Relaxed surfaces of MgZn2O3 (P31m)

Miller indices refer to the conventional cell with roughly a = 5.6 Å, c = 5.2 Å. A slab's termination, or an adsorbate's site, needn't be the most stable one. Unless it was free, the lattice is the bulk crystal's, which may come from another functional.

A (10-10) slab (4 Mg, 12 O and 8 Zn atoms), relaxed in RPBE:
24
Lattice="5.3055 0 0 0 5.7575 0 0 0 22.6552" pbc="T T F"
O 3.313 2.874 7.158
O 0.652 4.802 7.184
Mg 5.222 3.02 7.31
Zn 2.522 4.589 7.451
Zn 0.039 0.022 8.79
O 3.304 0.004 8.847
Zn 2.659 1.907 8.766
O 0.626 1.953 8.813
Mg 0.028 2.89 10.502
O 3.308 2.88 10.474
O 0.63 4.805 10.508
Zn 2.656 4.8 10.537
O 0.63 1.927 12.147
Zn 2.656 1.921 12.118
Mg 0.028 0.011 12.154
O 3.308 0.001 12.181
O 3.304 2.883 13.808
O 0.626 4.832 13.843
Zn 0.039 2.901 13.865
Zn 2.659 4.786 13.889
Zn 2.522 1.71 15.204
Mg 5.222 0.141 15.345
O 0.652 1.923 15.472
O 3.313 5.753 15.498

A (10-10) slab with H added as an adsorbate (1 H, 4 Mg, 12 O and 8 Zn atoms), relaxed in RPBE with the first 12 atoms held:
25
Lattice="5.3055 0 0 0 5.7575 0 0 0 22.6552" pbc="T T F"
O 3.313 2.874 5.908
O 0.652 4.802 5.934
Mg 5.222 3.02 6.06
Zn 2.522 4.589 6.201
Zn 0.039 0.022 7.54
Zn 2.659 1.907 7.516
O 3.304 0.004 7.597
O 0.626 1.953 7.563
O 3.308 2.88 9.224
Mg 0.028 2.89 9.252
O 0.63 4.805 9.258
Zn 2.656 4.8 9.287
Mg 0.018 0.015 10.888
O 0.626 1.929 10.927
Zn 2.666 1.924 10.861
O 3.305 0.006 10.959
Zn 5.3 2.965 12.491
O 3.285 2.903 12.585
O 0.621 4.855 12.614
Zn 2.663 4.837 12.66
Zn 2.75 1.822 14.139
Mg 5.204 0.014 14.176
O 0.656 1.886 14.322
O 3.284 5.744 14.344
H 0.369 2.423 15.088
